CaSn3SeS3 (P4/mmm)

CaSn3SeS3 was modelled from CaSn3Se4 (Pm-3m; itself a randomly generated crystal) by replacing 75% of the Se by S in an ordered pattern.

We optimised the atoms and lattice with plane-wave PBEsol, keeping the symmetry. For comparison we relaxed it with the machine-learned potential MACE-MPA-0+D3(BJ) and r2SCAN.

Computing times, on virtual CPUs of a shared Intel Xeon (Granite Rapids) server
Method | k-points | One run
PBEsol | 5×5×5 | 17 s on 1 CPU
r2SCAN | 5×5×5 | 26 s on 1 CPU
MACE-MPA-0+D3(BJ) | n/a | under 1 s on 1 CPU
One run is the wall time to compute the 8-atom cell from scratch, at fixed geometry with those k-points, plus any analysis of its bands, orbitals and charges, which differs between methods.

The formation energy's elemental references include the S8 molecule.

Property | Method and value
Formation energy (eV/atom) | PBEsol gives −0.885, MACE-MPA-0+D3(BJ) gives −0.950, r2SCAN gives −0.909
Volume per atom (Å³) | PBEsol gives 24.14, MACE-MPA-0+D3(BJ) gives 24.64, r2SCAN gives 24.97
Bulk modulus (GPa) | PBEsol gives 60, MACE-MPA-0+D3(BJ) gives 58, r2SCAN gives 57
Shear modulus (GPa) | PBEsol gives 31, MACE-MPA-0+D3(BJ) gives 21, r2SCAN gives 32

It has no band gap in PBEsol.

At 0 K, PBEsol finds a vibration that is very soft or unstable. Its PBEsol energy of mixing from CaSn3Se4 and CaSn3S4 in the Pm-3m structure is +13 meV/atom.

The crystal is tetragonal, P4/mmm (No. 123), with a = 5.782 Å, c = 5.776 Å. Its sites are Ca 1d (1/2, 1/2, 1/2); S 1a (0, 0, 0), 2e (0, 1/2, 1/2); Se 1c (1/2, 1/2, 0); Sn 1b (0, 0, 1/2), 2f (0, 1/2, 0). Ca has 4 S at 2.89 and 2 Se at 2.89 Å.